Relaxed crystal structures

TlInO2Cl2 (P21/m), relaxed in r2SCAN+rVV10:
{"group": "P2_1/m", "cell": {"a": 7.239, "b": 4.119, "c": 8.091, "beta": 89.99}, "sites": [["In", "2e", 0.3775, 0.25, 0.1209], ["Tl", "2e", 0.8739, 0.25, 0.1353], ["O", "2e", 0.1331, 0.25, 0.9582], ["O", "2e", 0.6169, 0.25, 0.95], ["Cl", "2e", 0.1358, 0.25, 0.3514], ["Cl", "2e", 0.6148, 0.25, 0.3527]]}

TlInO2Cl2 (P21/m), relaxed in r2SCAN+rVV10:
{"group": "P2_1/m", "cell": {"a": 8.285, "b": 3.597, "c": 8.111, "beta": 90.03}, "sites": [["In", "2e", 0.1249, 0.75, 0.1207], ["Tl", "2e", 0.6248, 0.75, 0.1338], ["O", "2e", 0.1211, 0.25, 0.9561], ["O", "2e", 0.6291, 0.25, 0.9532], ["Cl", "2e", 0.1232, 0.25, 0.3416], ["Cl", "2e", 0.6286, 0.25, 0.3626]]}

TlInCl6 (R-3), relaxed in r2SCAN+rVV10:
{"group": "R-3", "cell": {"a": 6.292, "c": 17.411}, "sites": [["In", "3a", 0, 0, 0], ["Tl", "3b", 0, 0, 0.5], ["Cl", "18f", 0.3285, 0.0074, 0.2514]]}

TlInCl6 (C2/m), relaxed in r2SCAN+rVV10:
{"group": "C2/m", "cell": {"a": 13.732, "b": 3.722, "c": 9.426, "beta": 118.62}, "sites": [["In", "2a", 0, 0, 0], ["Tl", "2c", 0, 0, 0.5], ["Cl", "4i", 0.0883, 0, 0.3052], ["Cl", "4i", 0.6341, 0, 0.0266], ["Cl", "4i", 0.6413, 0, 0.6602]]}

TlInCl6 (C2/m), relaxed in r2SCAN+rVV10:
{"group": "C2/m", "cell": {"a": 13.532, "b": 3.724, "c": 9.416, "beta": 117.75}, "sites": [["Tl", "2a", 0, 0, 0], ["In", "2c", 0, 0, 0.5], ["Cl", "4i", 0.0892, 0, 0.3151], ["Cl", "4i", 0.3571, 0, 0.9679], ["Cl", "4i", 0.3657, 0, 0.345]]}

TlInCl6 (P312), relaxed in r2SCAN+rVV10:
{"group": "P312", "cell": {"a": 6.47, "c": 5.986}, "sites": [["Tl", "1c", "1/3", "2/3", 0], ["In", "1e", "2/3", "1/3", 0], ["Cl", "6l", 0.3511, 0.009, 0.2436]]}

TlInBr4Cl2 (C2), relaxed in r2SCAN+rVV10:
{"group": "C2", "cell": {"a": 6.765, "b": 11.437, "c": 6.272, "beta": 88.29}, "sites": [["In", "2a", 0, 0.1625, 0], ["Tl", "2a", 0, 0.8303, 0], ["Cl", "4c", 0.1401, 0.0035, 0.2337], ["Br", "4c", 0.1602, 0.328, 0.2475], ["Br", "4c", 0.1726, 0.6653, 0.2524]]}

TlInBr4Cl2 (C2/m), relaxed in r2SCAN+rVV10:
{"group": "C2/m", "cell": {"a": 6.617, "b": 11.697, "c": 13.134, "beta": 108.89}, "sites": [["In", "4g", 0, 0.1684, 0], ["Tl", "4h", 0, 0.1646, 0.5], ["Br", "4i", 0.2294, 0, 0.1232], ["Cl", "8j", 0.2529, 0.3181, 0.1144], ["Br", "4i", 0.2477, 0, 0.633], ["Br", "8j", 0.2488, 0.3319, 0.6299]]}

TlInBr4Cl2 (C2), relaxed in r2SCAN+rVV10:
{"group": "C2", "cell": {"a": 6.777, "b": 11.467, "c": 6.606, "beta": 108.92}, "sites": [["In", "2a", 0, 0.1625, 0], ["Tl", "2a", 0, 0.8307, 0], ["Cl", "4c", 0.219, 0.0034, 0.2351], ["Br", "4c", 0.2467, 0.3267, 0.2492], ["Br", "4c", 0.2596, 0.666, 0.2522]]}
